Relaxed point defects in BaW2TeO9 (Pnma)

Each is one defect in a periodic cell, named by the atoms that it adds and removes. Nearby atoms may have rearranged, and its site needn't be the most stable one. Unless it was free, the lattice is the bulk crystal's, which may come from another functional.

W in place of one O atom (Ba8O71Te8W17, charge +8), loosely relaxed in r2SCAN:
104
Lattice="0 11.188 0 0 5.594 -9.883 -14.0329 0 0" pbc="T T T"
O -10.217 11.051 -9.737
O -10.218 14.114 -9.729
Ba -12.581 6.991 -9.42
W -4.811 6.997 -9.395
O -10.264 5.598 -9.296
O -10.266 8.382 -9.29
O -7.897 9.709 -9.296
W -4.574 12.586 -9.331
O -7.898 15.453 -9.299
Ba -12.319 12.586 -9.197
O -13.099 9.854 -8.883
O -13.108 15.324 -8.888
O -5.766 11.22 -8.335
O -5.762 13.957 -8.343
O -5.66 5.617 -8.233
O -5.657 8.371 -8.235
O -3.305 6.993 -8.141
O -0.909 5.635 -7.975
O -0.912 8.356 -7.982
Te -8.841 12.584 -7.927
Te -8.709 6.99 -7.837
O -1.153 11.113 -7.836
O -3.47 12.59 -7.767
O -1.154 14.064 -7.837
W -6.668 9.821 -7.629
W -6.665 15.352 -7.633
W -13.775 9.899 -7.257
W -13.771 15.278 -7.256
Te -1.794 6.996 -7.001
O -10.478 12.577 -6.981
O -8.087 11.155 -6.931
O -8.078 14.004 -6.93
O -7.974 5.584 -6.802
O -10.285 6.991 -6.763
O -7.965 8.388 -6.798
Te -1.865 12.591 -6.736
O -12.582 5.58 -6.557
O -12.585 8.402 -6.558
O -12.787 11.219 -6.557
O -12.779 13.953 -6.571
O -6.032 4.111 -5.986
O -6.029 9.871 -5.984
W -11.825 6.993 -5.688
O -0.832 4.366 -5.558
O -0.839 9.611 -5.558
Ba -5.489 6.99 -5.467
O -3.099 11.083 -5.425
W -11.691 12.592 -5.372
Ba -5.404 12.586 -5.424
O -3.096 14.091 -5.424
O -3.218 5.593 -5.169
O -3.226 8.394 -5.163
O -10.879 2.791 -4.604
O -10.894 11.201 -4.582
Ba -8.526 4.041 -4.467
W -2.338 4.235 -4.509
W -2.342 9.753 -4.509
Ba -8.531 9.947 -4.466
O -13.101 6.989 -4.36
O -10.719 5.804 -4.289
O -10.723 8.185 -4.286
O -13.12 12.608 -4.231
O -7.83 12.587 -4.017
O -1.342 2.804 -3.335
O -1.333 11.186 -3.345
O -6.666 5.684 -3.201
O -6.668 8.305 -3.201
O -1.078 5.56 -3.123
O -1.081 8.427 -3.119
Te -12.094 3.959 -3.002
Te -12.091 10.025 -3.013
O -5.785 2.676 -2.905
O -5.786 11.309 -2.906
O -3.478 4.22 -2.827
W -10.596 6.991 -2.831
O -3.473 9.776 -2.823
W -0.117 6.995 -2.686
W -0.457 12.589 -2.65
W -7.333 1.397 -2.307
O -9.093 5.839 -2.28
O -9.092 8.148 -2.273
W -7.378 6.995 -2.219
O -10.531 3.614 -2.056
O -12.107 5.817 -2.116
O -12.112 8.158 -2.115
O -10.531 10.356 -2.056
O -13.106 2.839 -1.858
O -13.089 11.171 -1.879
Te -5.027 3.998 -1.821
Te -5.024 9.991 -1.818
O -8.225 2.84 -1.691
O -8.228 11.145 -1.691
O -1.072 1.393 -0.988
O -0.367 6.987 -0.926
O -6.367 6.99 -0.722
O -4.057 2.795 -0.567
Ba -1.544 4.191 -0.559
Ba -1.545 9.792 -0.554
O -4.056 11.19 -0.562
O -6.265 1.398 -0.543
W -9.463 3.973 -0.402
W -9.465 10.001 -0.403
O -3.846 5.654 -0.319
O -3.842 8.323 -0.327

W in place of one O atom (Ba8O71Te8W17, charge -2), loosely relaxed in r2SCAN:
104
Lattice="0 11.188 0 0 5.594 -9.883 -14.0329 0 0" pbc="T T T"
O -10.264 13.909 -9.716
Ba -12.52 7.085 -9.472
O -10.237 11.051 -9.539
O -10.052 8.414 -9.416
Ba -12.452 12.498 -9.392
W -4.631 6.986 -9.34
O -7.789 9.887 -9.288
W -4.697 12.638 -9.331
O -10.322 5.284 -9.192
O -7.921 15.214 -9.205
O -13.255 9.732 -8.981
O -13.237 15.206 -9.033
Te -8.852 7.255 -8.365
O -5.88 5.682 -8.118
O -0.999 5.681 -8.072
O -5.695 8.442 -8.134
O -5.804 11.289 -8.095
O -5.768 14.042 -8.113
O -1.249 8.46 -7.96
O -1.121 11.251 -8.035
Te -8.85 12.566 -7.911
O -1.246 14.068 -7.896
O -3.544 6.88 -7.632
O -3.574 12.572 -7.617
W -6.815 4.242 -7.487
W -6.704 9.816 -7.522
W -13.82 9.814 -7.274
W -13.714 15.319 -7.332
W -10.441 5.591 -7.092
O -10.57 12.645 -7.145
O -8.197 8.508 -7.038
O -8.394 5.251 -6.887
O -12.572 5.602 -6.905
Te -1.795 6.97 -6.939
O -8.216 11.114 -6.861
Te -1.854 12.587 -6.881
O -12.768 11.151 -6.674
O -8.097 13.853 -6.747
O -12.879 8.374 -6.608
O -12.831 13.878 -6.61
O -6.195 4.245 -5.8
O -6.196 9.788 -5.812
O -0.871 4.369 -5.651
W -11.651 7.095 -5.653
O -1.003 9.902 -5.645
Ba -5.482 6.994 -5.5
W -11.683 12.554 -5.464
Ba -5.507 12.665 -5.48
O -3.151 14.07 -5.251
O -3.262 8.439 -5.174
O -10.656 5.454 -5.085
O -3.28 5.58 -5.126
O -3.354 11.141 -5.081
O -10.679 8.347 -4.853
O -10.769 11.203 -4.784
O -10.854 2.69 -4.635
W -2.325 4.254 -4.492
Ba -8.567 9.796 -4.368
W -2.415 9.796 -4.448
Ba -8.528 4.106 -4.287
O -13.075 6.766 -4.275
O -13.15 12.444 -4.311
O -7.886 6.997 -4.002
O -7.921 12.519 -3.913
O -1.159 8.434 -3.353
O -1.191 2.851 -3.34
O -1.293 5.59 -3.25
O -1.331 11.202 -3.244
O -5.909 2.788 -3.043
Te -12.158 4.207 -3.015
O -5.891 5.606 -2.965
O -5.862 8.388 -3.01
Te -12.169 9.801 -2.995
O -5.903 11.186 -2.931
O -3.47 4.143 -2.759
W -0.216 6.983 -2.768
O -3.47 9.735 -2.688
W -0.31 12.592 -2.706
W -7.271 7.052 -2.332
W -7.315 1.38 -2.233
O -10.494 4.157 -2.137
O -10.51 9.961 -2.13
O -12.812 2.708 -2.046
Te -5.178 4.16 -1.965
O -12.767 8.311 -2.006
O -12.951 5.497 -1.873
Te -5.179 9.773 -1.896
O -12.996 11.13 -1.902
O -8.296 8.482 -1.693
O -8.262 2.847 -1.641
O -8.342 5.665 -1.639
O -8.342 11.259 -1.474
O -0.84 1.49 -0.995
O -0.763 7.056 -1.029
O -6.06 1.47 -0.627
W -9.196 4.321 -0.566
Ba -1.561 4.304 -0.622
O -6.137 7.066 -0.608
Ba -1.527 9.763 -0.621
W -9.334 9.698 -0.481
O -3.847 5.672 -0.166
O -3.763 8.354 -0.162
O -3.806 11.208 -0.2
O -3.693 2.712 -0.13

W in place of one O atom (Ba8O71Te8W17, charge -4), loosely relaxed in r2SCAN:
104
Lattice="0 11.188 0 0 5.594 -9.883 -14.0329 0 0" pbc="T T T"
O -10.412 13.992 -9.836
O -10.319 5.505 -9.703
O -10.197 8.425 -9.578
O -10.256 11.181 -9.578
W -4.554 6.968 -9.387
Ba -12.473 7.081 -9.435
Ba -12.54 12.51 -9.314
W -4.638 12.629 -9.35
O -7.852 9.878 -9.184
O -8.083 15.225 -9.24
O -13.16 15.381 -9.06
O -13.083 9.808 -8.921
O -5.935 5.49 -8.407
O -5.838 8.355 -8.239
O -5.703 11.192 -8.133
O -5.845 13.904 -8.143
O -1.072 13.859 -8.068
Te -8.887 6.996 -8.005
O -1.215 11.058 -7.975
O -0.721 8.214 -7.894
Te -8.897 12.571 -7.908
O -1.164 5.487 -7.811
O -3.863 6.814 -7.763
W -6.735 9.785 -7.641
O -3.534 12.638 -7.628
W -6.816 15.359 -7.61
W -13.801 15.327 -7.414
O -10.638 6.977 -7.319
W -13.648 9.749 -7.221
O -10.6 12.53 -7.136
O -8.228 5.546 -6.937
O -8.243 8.386 -6.89
Te -1.802 12.505 -6.923
O -8.17 11.197 -6.834
O -8.218 13.977 -6.808
O -12.766 13.952 -6.652
O -12.751 5.515 -6.641
Te -1.533 7.007 -6.567
O -12.891 11.3 -6.628
O -12.53 8.547 -6.502
O -6.189 4.261 -5.937
O -6.272 9.737 -5.882
O -0.966 9.666 -5.664
O -0.96 4.072 -5.604
Ba -5.454 7.021 -5.557
W -11.541 6.923 -5.482
Ba -5.521 12.537 -5.504
W -11.761 12.684 -5.449
O -3.233 11.124 -5.25
O -3.325 5.464 -5.201
O -3.331 13.979 -5.024
O -10.441 5.671 -4.937
W -13.841 5.764 -4.874
O -3.302 8.441 -4.912
O -10.748 2.712 -4.71
O -10.996 11.193 -4.665
W -2.451 4.172 -4.393
O -10.985 8.238 -4.371
Ba -8.623 9.809 -4.422
W -2.35 9.825 -4.418
Ba -8.492 4.123 -4.311
O -13.197 12.692 -4.332
O -7.802 6.981 -4.01
O -7.816 12.58 -3.956
O -1.321 5.71 -3.385
O -1.258 11.286 -3.339
O -1.323 2.868 -3.183
O -1.149 8.644 -3.197
Te -12.17 9.861 -3.206
O -5.853 2.82 -3.056
Te -12.413 4.546 -3.069
O -5.82 5.636 -2.991
O -5.795 8.387 -3.003
O -5.855 11.182 -3.048
O -3.473 4.258 -2.665
O -3.432 9.899 -2.683
W -0.287 1.486 -2.617
W -0.243 7.161 -2.604
W -7.247 7.046 -2.313
O -10.512 9.871 -2.31
W -7.274 1.365 -2.216
O -10.069 4.195 -2.107
O -12.775 8.257 -2.096
O -12.991 2.83 -2.046
O -12.867 11.234 -2.033
Te -5.201 4.183 -1.926
Te -5.144 9.836 -1.928
O -8.263 8.455 -1.776
O -8.282 11.152 -1.673
O -8.122 2.791 -1.565
O -13.253 5.555 -1.629
O -8.118 5.68 -1.567
O -1.07 7.029 -0.972
O -0.848 1.352 -0.918
O -6.08 1.355 -0.717
Ba -1.506 4.274 -0.586
O -6.054 7.087 -0.63
W -9.473 9.747 -0.565
Ba -1.564 9.835 -0.613
W -9.4 4.227 -0.478
O -3.755 11.213 -0.354
O -3.724 2.782 -0.215
O -3.771 5.687 -0.189
O -3.749 8.399 -0.135

W in place of one O atom (Ba8O71Te8W17, charge +3, atomic moments summing to 0.9 μB), loosely relaxed in r2SCAN:
104
Lattice="0 11.188 0 0 5.594 -9.883 -14.0329 0 0" pbc="T T T"
O -10.307 11.052 -9.56
O -10.049 8.376 -9.489
W -4.622 6.999 -9.38
Ba -12.626 7.085 -9.435
W -4.639 12.596 -9.372
O -7.878 9.898 -9.262
Ba -12.526 12.509 -9.339
O -7.997 15.134 -9.192
O -10.371 16.297 -9.095
O -13.329 15.106 -9.04
O -13.193 9.766 -8.929
Te -8.802 7.277 -8.358
O -5.919 5.672 -8.201
O -5.717 8.443 -8.168
O -5.818 11.288 -8.141
O -5.712 14.052 -8.136
O -0.926 5.677 -8.03
O -1.137 8.413 -7.966
O -1.064 11.207 -7.924
O -1.335 14.077 -7.865
Te -8.819 12.569 -7.822
O -3.518 6.859 -7.699
O -3.567 12.493 -7.647
W -6.759 15.393 -7.562
W -6.682 9.826 -7.54
W -13.809 9.868 -7.256
W -13.796 15.259 -7.337
O -10.588 12.706 -7.158
W -10.397 5.544 -7.1
O -12.363 5.287 -7.019
O -8.468 5.309 -7.006
O -8.227 8.503 -7.026
Te -1.803 6.977 -6.933
O -8.198 11.122 -6.798
Te -1.914 12.614 -6.799
O -12.734 8.285 -6.682
O -8.051 13.876 -6.71
O -12.698 11.092 -6.595
O -12.956 13.818 -6.635
O -6.241 4.323 -5.86
O -6.164 9.783 -5.843
O -0.847 4.414 -5.645
O -0.905 9.777 -5.606
Ba -5.47 7.005 -5.509
Ba -5.492 12.642 -5.452
W -11.727 7.27 -5.44
W -11.621 12.596 -5.423
O -3.105 14.095 -5.369
O -3.265 5.592 -5.15
O -10.621 5.71 -5.155
O -3.237 8.434 -5.227
O -3.257 11.126 -5.213
O -10.832 2.83 -4.745
O -10.662 11.305 -4.748
O -10.744 8.446 -4.627
W -2.332 4.267 -4.51
W -2.405 9.776 -4.475
Ba -8.473 4.107 -4.251
O -13.064 6.735 -4.334
Ba -8.48 9.83 -4.34
O -13.05 12.482 -4.239
O -7.852 6.975 -3.974
O -7.912 12.513 -3.872
O -1.188 2.851 -3.398
O -1.172 8.415 -3.323
O -1.306 11.21 -3.302
O -1.265 5.605 -3.244
O -5.92 2.78 -3.069
O -5.911 5.592 -2.964
O -5.864 8.344 -3.024
Te -12.195 4.217 -2.948
Te -12.214 9.887 -2.91
O -5.947 11.154 -2.919
O -3.459 4.121 -2.829
O -3.476 9.756 -2.774
W -0.344 12.609 -2.715
W -0.287 7.004 -2.642
W -7.278 7.038 -2.293
W -7.344 1.381 -2.183
O -10.502 4.167 -2.109
O -12.881 2.767 -1.966
Te -5.155 4.139 -1.998
O -12.8 8.311 -2.034
O -10.542 10.055 -2.043
O -12.947 5.573 -1.859
Te -5.163 9.745 -1.921
O -13.06 11.154 -1.801
O -8.241 2.869 -1.656
O -8.257 8.482 -1.743
O -8.323 5.661 -1.628
O -8.335 11.265 -1.417
O -0.927 1.505 -1.03
O -0.872 7.057 -0.97
O -6.066 1.519 -0.65
Ba -1.567 4.244 -0.594
O -6.117 7.065 -0.623
Ba -1.583 9.852 -0.61
W -9.3 4.318 -0.505
W -9.419 9.644 -0.451
O -3.859 11.215 -0.284
O -3.69 2.72 -0.168
O -3.822 5.646 -0.242
O -3.735 8.329 -0.192
O -10.26 8.181 -0.063

W in place of one O atom (Ba8O71Te8W17, charge +1, atomic moments summing to 0.9 μB), loosely relaxed in r2SCAN:
104
Lattice="0 11.188 0 0 5.594 -9.883 -14.0329 0 0" pbc="T T T"
O -10.32 13.848 -9.853
Ba -12.564 7.047 -9.455
O -10.301 11.058 -9.549
W -4.599 7.001 -9.359
O -10.071 8.403 -9.43
Ba -12.532 12.488 -9.364
W -4.657 12.613 -9.355
O -7.866 9.894 -9.244
O -7.97 15.143 -9.162
O -10.32 5.164 -9.055
O -13.232 9.706 -8.956
O -13.331 15.114 -9.044
Te -8.842 7.309 -8.33
O -5.892 5.665 -8.187
O -5.708 8.442 -8.144
O -5.819 11.285 -8.148
O -5.731 14.038 -8.098
O -0.916 5.708 -8.034
O -1.263 8.469 -7.96
O -1.048 11.251 -8.014
O -1.345 14.066 -7.899
Te -8.834 12.582 -7.836
O -3.536 6.836 -7.664
O -3.582 12.473 -7.641
W -6.688 9.826 -7.536
W -6.77 15.412 -7.534
W -13.807 9.8 -7.26
W -13.793 15.264 -7.336
O -10.598 12.694 -7.159
W -10.372 5.555 -7.062
O -12.359 5.236 -6.992
O -8.421 5.324 -6.954
O -8.213 8.527 -6.999
Te -1.805 6.99 -6.926
Te -1.88 12.569 -6.873
O -8.193 11.147 -6.8
O -8.088 13.888 -6.701
O -12.922 8.246 -6.64
O -12.698 11.047 -6.626
O -12.98 13.779 -6.65
O -6.236 4.313 -5.829
O -6.165 9.806 -5.834
O -0.879 4.387 -5.668
W -11.626 7.206 -5.582
O -0.98 9.898 -5.65
Ba -5.484 7.015 -5.499
Ba -5.509 12.659 -5.458
W -11.65 12.564 -5.444
O -3.162 14.095 -5.311
O -3.244 8.447 -5.227
O -10.665 5.551 -5.099
O -3.288 5.591 -5.144
O -3.336 11.146 -5.117
O -10.606 8.452 -4.961
O -10.688 11.27 -4.772
O -10.857 2.771 -4.722
W -2.352 4.26 -4.513
W -2.417 9.798 -4.471
O -12.98 6.775 -4.295
Ba -8.468 9.852 -4.319
O -13.091 12.431 -4.273
Ba -8.496 4.103 -4.237
O -7.886 6.981 -3.963
O -7.921 12.527 -3.852
O -1.189 2.853 -3.388
O -1.125 8.437 -3.39
O -1.252 5.614 -3.302
O -1.33 11.212 -3.272
O -5.924 2.801 -3.056
Te -12.183 4.207 -2.98
O -5.894 8.396 -3.028
O -5.899 5.606 -2.945
Te -12.179 9.85 -2.923
O -5.928 11.183 -2.909
O -3.453 4.143 -2.796
W -0.217 6.999 -2.761
O -3.473 9.717 -2.735
W -0.338 12.608 -2.715
W -7.272 7.045 -2.295
W -7.328 1.394 -2.167
O -10.504 4.143 -2.113
O -10.51 10.054 -2.065
O -12.847 2.718 -2.015
Te -5.155 4.152 -1.978
O -12.751 8.31 -2.01
O -12.962 5.512 -1.857
Te -5.168 9.761 -1.912
O -13.05 11.124 -1.842
O -8.287 8.492 -1.687
O -8.253 2.866 -1.619
O -8.35 5.657 -1.608
O -8.321 11.284 -1.389
O -0.803 7.074 -1.064
O -0.893 1.503 -1.021
O -6.043 1.527 -0.634
Ba -1.544 4.293 -0.62
O -6.127 7.092 -0.612
Ba -1.555 9.799 -0.64
W -9.271 4.341 -0.526
W -9.37 9.642 -0.456
O -3.816 11.233 -0.27
O -3.83 5.676 -0.249
O -3.667 2.734 -0.124
O -3.745 8.357 -0.144

W in place of one O atom (Ba8O71Te8W17, charge +5, atomic moments summing to 0.9 μB), loosely relaxed in r2SCAN:
104
Lattice="0 11.188 0 0 5.594 -9.883 -14.0329 0 0" pbc="T T T"
O -9.994 8.32 -9.48
O -10.297 11.005 -9.549
W -4.664 6.967 -9.381
Ba -12.66 7.166 -9.434
W -4.591 12.573 -9.36
O -7.847 9.848 -9.291
Ba -12.495 12.567 -9.304
O -7.998 15.092 -9.209
O -10.458 16.22 -9.088
O -13.275 15.209 -9.006
O -13.174 9.829 -8.892
Te -8.655 7.27 -8.533
O -6.025 5.693 -8.159
O -5.681 8.464 -8.186
O -5.626 14.086 -8.216
O -5.833 11.316 -8.087
O -0.885 5.776 -8.002
O -1.174 8.491 -7.989
O -1.105 11.241 -7.83
Te -8.818 12.508 -7.838
O -1.324 14.241 -7.791
O -3.52 6.852 -7.727
W -6.683 9.824 -7.551
O -3.537 12.574 -7.626
W -6.727 15.317 -7.561
W -13.782 4.172 -7.326
W -10.288 5.449 -7.338
W -13.883 9.997 -7.264
O -8.193 8.374 -7.079
O -10.567 12.726 -7.148
O -12.337 5.509 -6.969
O -8.53 5.033 -6.94
Te -1.816 7.068 -6.941
O -8.289 10.992 -6.86
O -12.765 8.258 -6.75
Te -1.957 12.798 -6.665
O -7.905 13.721 -6.725
O -12.906 13.966 -6.612
O -12.733 11.165 -6.546
O -6.194 4.26 -5.87
O -6.222 9.752 -5.84
O -0.825 4.526 -5.588
Ba -5.46 6.999 -5.586
O -10.47 6.024 -5.461
W -11.944 7.232 -5.478
O -0.859 9.669 -5.55
O -3.062 14.19 -5.462
Ba -5.47 12.569 -5.413
W -11.607 12.651 -5.406
O -3.306 8.54 -5.265
O -3.099 11.231 -5.23
O -3.238 5.674 -5.022
O -10.821 2.92 -4.791
O -10.651 11.376 -4.701
O -11.057 8.447 -4.594
W -2.284 4.336 -4.464
W -2.382 9.79 -4.474
Ba -8.603 9.714 -4.443
Ba -8.471 4.042 -4.283
O -13.202 6.769 -4.328
O -13.017 12.582 -4.206
O -7.803 6.898 -3.981
O -7.946 12.444 -3.875
O -1.249 2.771 -3.463
O -1.32 8.336 -3.271
O -1.205 11.128 -3.268
O -5.905 2.693 -3.052
O -1.236 5.53 -3.116
O -5.826 8.274 -3.033
Te -12.218 4.272 -2.902
O -5.888 5.504 -2.913
Te -12.235 9.95 -2.908
O -6.025 11.085 -2.867
O -3.464 4.047 -2.822
O -3.501 9.846 -2.8
W -0.347 12.608 -2.712
W -0.347 7.027 -2.532
W -7.111 6.89 -2.35
W -7.383 1.334 -2.194
O -10.516 4.128 -2.078
O -10.536 9.97 -2.066
O -12.916 8.389 -2.04
O -13.004 2.891 -1.922
Te -5.109 3.987 -1.935
Te -5.153 9.699 -1.907
O -12.883 5.689 -1.844
O -8.187 8.485 -1.816
O -12.98 11.259 -1.775
O -8.236 2.868 -1.699
O -8.308 5.678 -1.606
O -8.41 11.286 -1.356
O -0.96 1.504 -1.038
O -0.908 7.065 -0.864
W -9.251 9.451 -0.653
O -6.114 1.5 -0.629
Ba -1.576 4.214 -0.555
O -6.084 7.045 -0.618
Ba -1.594 9.91 -0.575
W -9.276 4.317 -0.533
O -3.717 2.631 -0.27
O -3.66 8.231 -0.268
O -3.854 5.548 -0.171
O -3.958 11.123 -0.237
O -10.223 8.142 -0.085

W in place of one O atom (Ba8O71Te8W17, charge +7, atomic moments summing to 1 μB), loosely relaxed in r2SCAN:
104
Lattice="0 11.188 0 0 5.594 -9.883 -14.0329 0 0" pbc="T T T"
O -10.283 11.075 -9.751
O -10.286 14.1 -9.718
O -10.227 5.586 -9.404
Ba -12.542 6.994 -9.401
W -4.827 7 -9.385
O -10.23 8.402 -9.397
O -7.901 9.801 -9.356
O -7.901 15.368 -9.36
W -4.56 12.587 -9.329
Ba -12.402 12.585 -9.155
O -13.101 9.835 -8.861
O -13.11 15.346 -8.868
O -5.695 5.612 -8.252
O -5.692 8.377 -8.255
O -5.762 11.221 -8.32
O -5.759 13.957 -8.329
O -3.337 6.996 -8.107
O -0.926 5.63 -7.955
O -0.924 8.356 -7.964
Te -8.873 12.583 -7.957
Te -8.746 6.991 -7.902
O -1.116 11.133 -7.858
O -1.115 14.04 -7.863
O -3.467 12.59 -7.762
W -6.7 9.836 -7.639
W -6.697 15.341 -7.645
W -13.715 4.14 -7.208
W -13.718 9.846 -7.206
Te -1.802 6.996 -6.983
O -8.116 11.154 -6.951
O -10.502 12.571 -7.022
O -8.11 14.006 -6.955
O -8.019 5.576 -6.862
O -10.332 6.992 -6.854
O -8.008 8.397 -6.855
Te -1.808 12.589 -6.802
O -12.776 13.942 -6.566
O -12.556 5.542 -6.522
O -12.557 8.44 -6.521
O -12.787 11.228 -6.548
O -6.069 4.12 -5.996
O -6.063 9.862 -5.993
O -0.844 4.338 -5.562
W -11.778 6.992 -5.605
O -0.852 9.633 -5.564
Ba -5.484 6.989 -5.479
O -3.141 11.061 -5.354
W -11.684 12.592 -5.374
Ba -5.381 12.587 -5.436
O -3.138 14.112 -5.352
O -3.214 5.606 -5.139
O -3.226 8.38 -5.126
O -10.851 2.79 -4.644
O -10.875 11.201 -4.612
Ba -8.539 4.062 -4.463
W -2.341 4.235 -4.483
W -2.346 9.751 -4.483
Ba -8.547 9.928 -4.46
O -13.146 6.99 -4.397
O -10.737 5.833 -4.277
O -10.739 8.157 -4.271
O -13.103 12.614 -4.214
O -7.8 12.587 -4.047
O -1.334 2.8 -3.311
O -1.319 11.189 -3.325
O -6.641 5.68 -3.206
O -6.656 8.301 -3.215
O -1.046 5.547 -3.112
O -1.051 8.436 -3.106
Te -12.13 3.99 -3.027
Te -12.127 9.992 -3.038
O -5.76 2.679 -2.91
O -5.761 11.307 -2.909
O -3.458 4.245 -2.783
O -3.449 9.757 -2.776
W -10.586 6.99 -2.727
W -0.105 6.994 -2.649
W -0.433 12.589 -2.638
W -7.329 1.396 -2.329
O -9.019 5.836 -2.197
W -7.331 6.992 -2.2
O -9.025 8.142 -2.168
O -10.528 3.693 -2.125
O -12.203 5.812 -2.129
O -12.207 8.16 -2.125
O -10.53 10.27 -2.122
O -13.069 11.156 -1.87
O -13.091 2.859 -1.846
Te -5.019 3.994 -1.809
Te -5.013 9.998 -1.802
O -8.225 2.84 -1.729
O -8.23 11.146 -1.73
O -1.032 1.391 -0.967
O -0.426 6.986 -0.899
O -6.302 6.99 -0.711
O -6.263 1.4 -0.564
O -4.051 2.79 -0.553
W -9.46 4.051 -0.469
Ba -1.518 4.186 -0.529
Ba -1.518 9.797 -0.524
W -9.464 9.924 -0.465
O -4.051 11.195 -0.544
O -3.824 5.649 -0.298
O -3.82 8.33 -0.307

W in place of one O atom (Ba8O71Te8W17, charge -3, atomic moments summing to 0.9 μB), loosely relaxed in r2SCAN:
104
Lattice="0 11.188 0 0 5.594 -9.883 -14.0329 0 0" pbc="T T T"
O -10.393 14.005 -9.801
O -10.284 5.518 -9.682
O -10.196 8.43 -9.585
O -10.283 11.184 -9.604
Ba -12.466 7.021 -9.408
W -4.57 6.968 -9.393
W -4.623 12.639 -9.356
Ba -12.533 12.55 -9.295
O -8.054 15.244 -9.251
O -7.866 9.907 -9.187
O -13.222 15.44 -8.996
O -13.113 9.822 -8.893
O -5.906 5.504 -8.371
O -5.84 8.37 -8.271
O -5.85 13.912 -8.163
O -5.687 11.203 -8.141
Te -8.848 7.024 -8.025
O -1.272 11.037 -7.954
O -0.983 13.828 -8.041
O -0.702 8.183 -7.879
Te -8.894 12.572 -7.912
O -1.218 5.485 -7.813
O -3.841 6.867 -7.774
W -6.728 9.796 -7.656
O -3.534 12.712 -7.624
W -6.81 15.365 -7.61
W -13.804 4.131 -7.282
O -10.589 7.055 -7.31
W -13.656 9.768 -7.187
O -10.609 12.515 -7.142
O -8.216 5.568 -6.949
O -8.207 8.402 -6.897
Te -1.816 12.503 -6.916
O -12.725 5.697 -6.762
O -8.153 11.217 -6.826
O -8.238 13.993 -6.826
Te -1.577 6.977 -6.606
O -12.947 11.367 -6.646
O -12.688 14.047 -6.617
O -12.514 8.619 -6.451
O -6.2 4.239 -5.93
O -6.255 9.743 -5.899
O -1.046 3.97 -5.613
Ba -5.467 7.015 -5.569
O -0.967 9.661 -5.647
W -11.493 6.91 -5.512
Ba -5.575 12.509 -5.526
W -11.694 12.63 -5.427
O -3.271 11.084 -5.284
O -3.339 5.412 -5.226
O -10.457 5.618 -4.976
W -13.801 5.657 -5.009
O -3.29 8.408 -4.901
O -3.42 13.923 -4.949
O -10.703 2.672 -4.697
O -10.964 11.146 -4.701
W -2.51 4.107 -4.393
O -10.963 8.189 -4.354
Ba -8.596 9.789 -4.409
W -2.378 9.822 -4.425
Ba -8.46 4.126 -4.29
O -13.16 12.69 -4.338
O -7.804 6.99 -4.011
O -7.804 12.598 -3.955
O -1.274 5.864 -3.558
O -1.275 11.322 -3.385
O -1.306 2.903 -3.176
O -1.127 8.637 -3.189
Te -12.191 9.785 -3.156
Te -12.442 4.507 -3.086
O -5.856 11.178 -3.052
O -5.823 2.822 -3.019
O -5.824 5.629 -3.017
O -5.785 8.388 -3.013
O -3.414 9.906 -2.689
O -3.439 4.32 -2.65
W -0.283 12.67 -2.643
W -0.324 7.137 -2.531
W -7.242 7.044 -2.316
O -10.531 9.85 -2.283
W -7.277 1.365 -2.212
O -12.974 2.821 -2.054
O -10.093 4.193 -2.121
O -12.787 8.203 -2.073
O -12.911 11.189 -2.035
Te -5.189 4.209 -1.917
Te -5.138 9.832 -1.937
O -8.25 8.453 -1.766
O -13.352 5.521 -1.679
O -8.3 11.152 -1.698
O -8.122 2.793 -1.566
O -8.116 5.675 -1.582
O -0.85 1.365 -0.945
O -1.085 7.074 -0.924
O -6.106 1.316 -0.699
O -6.028 7.063 -0.651
W -9.456 9.754 -0.552
W -9.413 4.234 -0.491
Ba -1.523 4.16 -0.482
Ba -1.547 9.896 -0.537
O -3.767 2.774 -0.273
O -3.76 11.215 -0.345
O -3.74 8.405 -0.159
O -3.722 5.695 -0.149
